Relaxed structures: Fm-3m PrH2(110) on Pmc21 AlGaN2(100) [wurtzite (11-20)]

4 cells of PrH2(110) on 3 of AlGaN2(100), with [001] along [010]; the film is strained by −1.9% and −2.6% in the plane and +1.2% along its normal. The learned potential PET-MAD placed the film on the substrate, for up to three pairs of terminations. DFT then relaxed up to 6 Å on each side of the interface, with the rest of the substrate held and the rest of the film rigid, and the same atoms of each slab alone.

The interface (36 Al, 36 Ga, 48 H, 72 N and 24 Pr atoms), relaxed in r2SCAN+rVV10:
216
Lattice="0 5.4351 0 -15.2632 0 0 0 0 43.2" pbc="T T F"
N -12.029 1.844 6.992
N -6.941 1.844 6.992
N -1.853 1.844 6.992
N -14.574 3.591 6.992
N -9.486 3.591 6.992
N -4.398 3.591 6.992
Al -10.269 1.993 7.204
Al -5.181 1.993 7.204
Al -0.094 1.993 7.204
Al -12.814 3.441 7.207
Al -7.726 3.441 7.207
Al -2.639 3.441 7.207
Ga -12.71 0.9 8.508
Ga -7.622 0.9 8.508
Ga -2.534 0.9 8.508
Ga -15.253 4.534 8.509
Ga -10.166 4.534 8.509
Ga -5.078 4.534 8.509
N -14.666 0.937 8.56
N -9.578 0.937 8.56
N -4.49 0.937 8.56
N -12.123 4.497 8.562
N -7.035 4.497 8.562
N -1.947 4.497 8.562
N -12.069 1.841 10.126
N -6.981 1.841 10.126
N -1.893 1.841 10.126
N -14.613 3.593 10.126
N -9.526 3.593 10.126
N -4.438 3.593 10.126
Al -15.261 1.819 10.15
Al -10.173 1.819 10.15
Al -5.085 1.819 10.15
Al -12.718 3.615 10.151
Al -7.63 3.615 10.151
Al -2.542 3.615 10.151
N -14.675 0.94 11.703
Ga -12.716 0.913 11.7
N -9.587 0.94 11.703
Ga -7.629 0.913 11.7
N -4.5 0.94 11.703
Ga -2.541 0.913 11.7
Ga -15.26 4.521 11.7
N -12.131 4.494 11.704
Ga -10.172 4.521 11.7
N -7.043 4.494 11.704
Ga -5.084 4.521 11.7
N -1.956 4.494 11.704
Al -10.176 1.816 13.269
Al -5.088 1.816 13.269
Al 0 1.816 13.269
N -12.064 1.854 13.269
N -6.976 1.854 13.269
N -1.889 1.854 13.269
N -14.608 3.581 13.269
Al -12.72 3.619 13.269
N -9.52 3.581 13.269
Al -7.632 3.619 13.269
N -4.433 3.581 13.269
Al -2.544 3.619 13.269
N -14.683 0.944 14.839
Ga -12.722 0.915 14.839
N -9.595 0.944 14.839
Ga -7.634 0.915 14.839
N -4.507 0.944 14.839
Ga -2.546 0.915 14.839
N -12.139 4.491 14.839
Ga -10.178 4.52 14.839
N -7.051 4.491 14.839
Ga -5.09 4.52 14.839
N -1.963 4.491 14.839
Ga -0.002 4.52 14.839
Al -10.176 1.816 16.41
Al -5.088 1.816 16.41
Al 0 1.816 16.41
N -12.064 1.854 16.41
N -6.976 1.854 16.41
N -1.889 1.854 16.41
N -14.608 3.581 16.41
Al -12.72 3.619 16.41
N -9.52 3.581 16.41
Al -7.632 3.619 16.41
N -4.433 3.581 16.41
Al -2.544 3.619 16.41
N -14.683 0.944 17.981
Ga -12.722 0.915 17.981
N -9.595 0.944 17.981
Ga -7.634 0.915 17.981
N -4.507 0.944 17.981
Ga -2.546 0.915 17.981
N -12.139 4.491 17.981
Ga -10.178 4.52 17.981
N -7.051 4.491 17.981
Ga -5.09 4.52 17.981
N -1.963 4.491 17.981
Ga -0.002 4.52 17.981
Al -15.256 1.822 19.548
N -6.98 1.844 19.544
Al -5.087 1.815 19.545
N -14.611 3.591 19.544
Al -12.719 3.62 19.545
Al -7.624 3.613 19.548
Al -10.183 1.83 19.555
N -1.886 1.837 19.56
N -12.073 1.851 19.563
N -9.517 3.598 19.56
N -4.441 3.584 19.563
Al -2.551 3.605 19.555
Ga -7.641 0.891 21.093
N -4.495 0.933 21.089
Ga -2.55 0.875 21.114
N -14.674 0.962 21.119
N -9.597 0.986 21.137
N -1.965 4.449 21.137
N -12.127 4.503 21.089
N -7.043 4.473 21.119
Ga -0.009 4.545 21.093
Ga -10.181 4.561 21.113
Ga -12.706 0.922 21.174
Ga -5.075 4.513 21.174
N -6.951 1.81 22.654
Al -5.066 1.818 22.657
N -1.896 1.766 22.736
Al -15.258 1.866 22.671
Al -10.175 1.902 22.729
Al -2.544 3.533 22.729
N -14.582 3.626 22.654
Al -12.698 3.618 22.657
Al -7.627 3.569 22.671
N -9.528 3.669 22.736
N -12.062 1.853 22.766
N -4.431 3.583 22.766
Ga -2.631 0.598 24.145
Ga -7.575 0.683 24.086
N -4.499 0.89 24.139
N -12.13 4.546 24.139
Ga -15.207 4.752 24.086
Ga -10.262 4.838 24.145
N -14.761 1.115 24.28
N -9.432 1.109 24.255
N -7.13 4.321 24.281
N -1.8 4.327 24.255
Ga -12.8 0.902 24.494
Ga -5.168 4.534 24.497
H -6.848 1.211 25.613
H -14.479 4.224 25.613
H -2.462 1.077 25.838
H -10.094 4.359 25.838
Pr -0.789 2.616 25.974
Pr -8.42 2.82 25.974
Pr -4.547 2.219 26.162
Pr -12.179 3.216 26.162
H -10.37 2.066 26.761
H -2.738 3.37 26.761
H -14.166 2.438 27.262
H -6.535 2.997 27.262
H -8.348 1.389 27.941
H -0.716 4.047 27.941
H -0.919 1.327 27.985
H -8.55 4.109 27.985
Pr -14.132 0.172 28.099
Pr -10.376 0.201 28.111
H -12.251 1.522 28.147
H -4.619 3.914 28.147
Pr -2.744 5.235 28.111
Pr -6.5 5.264 28.099
H -4.638 1.228 28.226
H -12.269 4.208 28.226
H -6.557 1.278 30
H -2.705 1.28 30.023
H -14.156 1.364 30.049
H -6.524 4.072 30.049
H -14.189 4.159 30.001
H -10.336 4.157 30.023
H -10.355 1.37 30.092
Pr -8.463 2.727 30.087
Pr -4.609 2.666 30.141
Pr -0.831 2.709 30.087
Pr -12.241 2.77 30.141
H -2.724 4.066 30.092
Pr -14.168 0 32.019
Pr -10.352 0 32.019
Pr -6.537 0 32.019
Pr -2.721 0 32.019
H -12.266 1.423 32.035
H -8.45 1.423 32.035
H -4.634 1.423 32.035
H -0.818 1.423 32.035
H -12.263 4.014 32.036
H -8.447 4.014 32.036
H -4.631 4.014 32.036
H -0.816 4.014 32.036
H -14.173 1.311 34.065
H -10.357 1.311 34.065
H -6.541 1.311 34.065
H -2.725 1.311 34.065
Pr -12.263 2.718 34.089
Pr -8.447 2.718 34.089
Pr -4.631 2.718 34.089
Pr -0.815 2.718 34.089
H -14.175 4.127 34.061
H -10.359 4.127 34.061
H -6.543 4.127 34.061
H -2.728 4.127 34.061
Pr -14.166 0.003 35.923
Pr -10.35 0.003 35.923
Pr -6.534 0.003 35.923
Pr -2.719 0.003 35.923
H -12.263 1.353 36.16
H -8.448 1.353 36.16
H -4.632 1.353 36.16
H -0.816 1.353 36.16
H -12.261 4.079 36.174
H -8.445 4.079 36.174
H -4.629 4.079 36.174
H -0.813 4.079 36.174

The strained slab of Fm-3m PrH2(110) alone (48 H and 24 Pr atoms), relaxed in r2SCAN+rVV10:
72
Lattice="0 5.4351 0 -15.2632 0 0 0 0 24" pbc="T T F"
H -14.154 1.367 7.032
H -10.338 1.367 7.032
H -6.522 1.367 7.032
H -2.706 1.367 7.032
H -14.154 4.068 7.032
H -10.338 4.068 7.032
H -6.522 4.068 7.032
H -2.706 4.068 7.032
Pr -12.246 2.717 7.257
Pr -8.43 2.717 7.257
Pr -4.614 2.717 7.257
Pr -0.798 2.717 7.257
Pr -14.154 0 9.036
Pr -10.338 0 9.035
Pr -6.522 0 9.035
Pr -2.706 0 9.036
H -12.246 1.374 9.049
H -8.43 1.374 9.049
H -4.614 1.374 9.049
H -0.798 1.374 9.049
H -12.246 4.061 9.049
H -8.43 4.061 9.049
H -4.614 4.061 9.049
H -0.798 4.061 9.049
Pr -12.245 2.717 11.046
Pr -8.429 2.717 11.046
Pr -4.613 2.717 11.046
Pr -0.797 2.717 11.046
H -14.153 1.31 11.053
H -10.337 1.311 11.053
H -6.521 1.311 11.053
H -2.705 1.311 11.053
H -14.153 4.123 11.053
H -10.337 4.123 11.053
H -6.521 4.123 11.053
H -2.705 4.123 11.053
H -12.248 1.421 13.025
H -8.432 1.421 13.025
H -4.616 1.421 13.025
H -0.801 1.421 13.025
H -12.245 4.012 13.026
H -8.43 4.012 13.026
H -4.614 4.012 13.026
H -0.798 4.012 13.026
Pr -14.15 5.433 13.009
Pr -10.335 5.433 13.009
Pr -6.519 5.433 13.009
Pr -2.703 5.433 13.009
H -14.155 1.309 15.055
H -10.339 1.309 15.055
H -6.523 1.309 15.055
H -2.708 1.309 15.055
Pr -12.245 2.717 15.079
Pr -8.429 2.717 15.079
Pr -4.614 2.717 15.079
Pr -0.798 2.717 15.079
H -14.157 4.125 15.051
H -10.342 4.125 15.051
H -6.526 4.125 15.051
H -2.71 4.125 15.051
Pr -14.148 0.002 16.913
Pr -10.333 0.002 16.913
Pr -6.517 0.002 16.913
Pr -2.701 0.002 16.913
H -12.246 1.352 17.151
H -8.43 1.352 17.151
H -4.614 1.352 17.151
H -0.798 1.352 17.151
H -12.243 4.078 17.164
H -8.427 4.078 17.164
H -4.611 4.078 17.164
H -0.796 4.078 17.164

The interface (36 Al, 36 Ga, 48 H, 72 N and 24 Pr atoms), relaxed in r2SCAN+rVV10:
216
Lattice="0 5.4351 0 -15.2632 0 0 0 0 43.2" pbc="T T F"
N -14.648 0.947 7.001
N -9.56 0.947 7.001
N -4.472 0.947 7.001
N -12.105 4.485 7.001
N -7.017 4.485 7.001
N -1.93 4.485 7.001
Ga -12.839 0.736 7.18
Ga -7.752 0.736 7.18
Ga -2.664 0.736 7.18
Ga -10.296 4.695 7.18
Ga -5.208 4.695 7.18
Ga -0.12 4.695 7.18
Al -15.259 1.836 8.508
N -12.06 1.845 8.533
Al -10.171 1.836 8.508
N -6.972 1.845 8.533
Al -5.084 1.836 8.508
N -1.884 1.845 8.533
N -14.607 3.588 8.534
Al -12.718 3.597 8.507
N -9.519 3.588 8.534
Al -7.631 3.597 8.507
N -4.431 3.588 8.534
Al -2.543 3.597 8.507
Ga -12.723 0.906 10.134
Ga -7.635 0.906 10.134
Ga -2.547 0.906 10.134
N -14.685 0.953 10.11
N -9.597 0.953 10.11
N -4.509 0.953 10.11
N -12.142 4.481 10.11
Ga -10.18 4.528 10.134
N -7.054 4.481 10.11
Ga -5.092 4.528 10.134
N -1.966 4.481 10.11
Ga -0.004 4.528 10.134
N -12.069 1.85 11.683
Al -10.177 1.818 11.685
N -6.981 1.85 11.683
Al -5.09 1.818 11.685
N -1.894 1.85 11.683
Al -0.002 1.818 11.685
N -14.614 3.585 11.684
Al -12.722 3.617 11.685
N -9.526 3.585 11.684
Al -7.634 3.617 11.685
N -4.438 3.585 11.684
Al -2.546 3.617 11.685
N -14.683 0.944 13.253
Ga -12.722 0.915 13.253
N -9.595 0.944 13.253
Ga -7.634 0.915 13.253
N -4.507 0.944 13.253
Ga -2.546 0.915 13.253
N -12.139 4.491 13.253
Ga -10.178 4.52 13.253
N -7.051 4.491 13.253
Ga -5.09 4.52 13.253
N -1.963 4.491 13.253
Ga -0.002 4.52 13.253
Al -10.176 1.816 14.823
Al -5.088 1.816 14.823
Al 0 1.816 14.823
N -12.064 1.854 14.823
N -6.976 1.854 14.823
N -1.889 1.854 14.823
N -14.608 3.581 14.823
Al -12.72 3.619 14.823
N -9.52 3.581 14.823
Al -7.632 3.619 14.823
N -4.433 3.581 14.823
Al -2.544 3.619 14.823
N -14.683 0.944 16.394
Ga -12.722 0.915 16.394
N -9.595 0.944 16.394
Ga -7.634 0.915 16.394
N -4.507 0.944 16.394
Ga -2.546 0.915 16.394
N -12.139 4.491 16.394
Ga -10.178 4.52 16.394
N -7.051 4.491 16.394
Ga -5.09 4.52 16.394
N -1.963 4.491 16.394
Ga -0.002 4.52 16.394
Al -10.176 1.816 17.965
Al -5.088 1.816 17.965
Al 0 1.816 17.965
N -12.064 1.854 17.965
N -6.976 1.854 17.965
N -1.889 1.854 17.965
N -14.608 3.581 17.965
Al -12.72 3.619 17.965
N -9.52 3.581 17.965
Al -7.632 3.619 17.965
N -4.433 3.581 17.965
Al -2.544 3.619 17.965
N -14.683 0.934 19.544
Ga -12.726 0.902 19.536
N -9.591 0.948 19.525
Ga -7.632 0.923 19.533
Ga -2.541 0.906 19.526
N -4.5 0.955 19.543
N -12.131 4.48 19.543
Ga -10.173 4.529 19.526
N -7.051 4.502 19.544
Ga -5.094 4.533 19.537
N -1.959 4.487 19.525
Ga -0.001 4.512 19.533
Al -15.257 1.801 21.131
N -12.076 1.805 21.126
Al -10.181 1.838 21.074
N -1.892 1.826 21.102
N -6.974 1.867 21.088
Al -5.09 1.856 21.097
N -14.606 3.568 21.088
Al -12.722 3.579 21.097
N -9.523 3.609 21.102
Al -7.625 3.635 21.131
N -4.444 3.63 21.126
Al -2.549 3.598 21.074
N -9.563 0.991 22.631
N -1.931 4.444 22.631
Ga -12.723 0.824 22.726
N -14.686 0.93 22.738
Ga -7.616 0.931 22.67
Ga -2.555 0.853 22.652
N -4.515 1.03 22.713
N -12.147 4.405 22.713
Ga -15.248 4.504 22.67
N -7.054 4.505 22.738
Ga -10.187 4.583 22.652
Ga -5.091 4.611 22.726
Al -10.146 2.035 24.067
Al -5.165 2.139 24.128
Al -12.796 3.296 24.128
Al -2.515 3.401 24.067
N -6.987 1.905 24.187
N -14.619 3.53 24.187
N -11.937 1.672 24.274
N -1.991 1.673 24.276
Al -0.123 1.842 24.325
Al -7.755 3.594 24.324
N -9.622 3.763 24.276
N -4.305 3.764 24.274
H -9.381 1.454 25.546
H -1.749 3.981 25.546
H -4.959 1.595 25.773
H -12.591 3.841 25.773
Pr -3.271 0.128 26.024
Pr -10.903 5.307 26.024
Pr -7.037 0.5 26.221
Pr -14.668 4.935 26.22
H -12.861 0.681 26.738
H -5.229 4.755 26.738
H -1.391 0.323 27.253
H -9.023 5.113 27.253
H -10.848 1.329 27.958
H -3.419 1.396 28.018
H -11.051 4.04 28.018
H -3.217 4.108 27.958
Pr -12.888 2.522 28.119
Pr -1.361 2.545 28.141
Pr -8.992 2.892 28.141
Pr -5.256 2.914 28.119
H -14.749 1.174 28.166
H -7.117 4.262 28.166
H -7.157 1.479 28.267
H -14.789 3.958 28.267
H -9.071 1.436 30.046
H -1.439 4.001 30.045
Pr -3.347 0.007 30.117
H -12.868 1.36 30.114
H -5.216 1.444 30.053
H -1.407 1.353 30.085
H -12.848 3.993 30.053
H -9.038 4.084 30.085
H -5.236 4.077 30.114
Pr -10.978 5.429 30.117
Pr -7.12 0.052 30.173
Pr -14.752 5.384 30.173
H -14.778 1.296 32.069
H -10.962 1.296 32.069
H -7.146 1.296 32.069
H -3.33 1.296 32.069
Pr -12.867 2.718 32.052
Pr -9.051 2.718 32.052
Pr -5.235 2.718 32.052
Pr -1.419 2.718 32.052
H -14.78 4.14 32.069
H -10.964 4.14 32.069
H -7.149 4.14 32.069
H -3.333 4.14 32.069
Pr -14.777 0.001 34.123
Pr -10.961 0.001 34.123
Pr -7.146 0.001 34.123
Pr -3.33 0.001 34.123
H -12.874 1.409 34.095
H -9.058 1.409 34.095
H -5.242 1.409 34.095
H -1.426 1.409 34.095
H -12.871 4.029 34.098
H -9.056 4.029 34.098
H -5.24 4.029 34.098
H -1.424 4.029 34.098
Pr -12.865 2.721 35.957
Pr -9.049 2.721 35.957
Pr -5.233 2.721 35.957
Pr -1.417 2.721 35.957
H -14.775 1.362 36.208
H -10.959 1.362 36.208
H -7.144 1.362 36.208
H -3.328 1.362 36.208
H -14.778 4.071 36.194
H -10.962 4.071 36.194
H -7.146 4.071 36.194
H -3.33 4.071 36.194
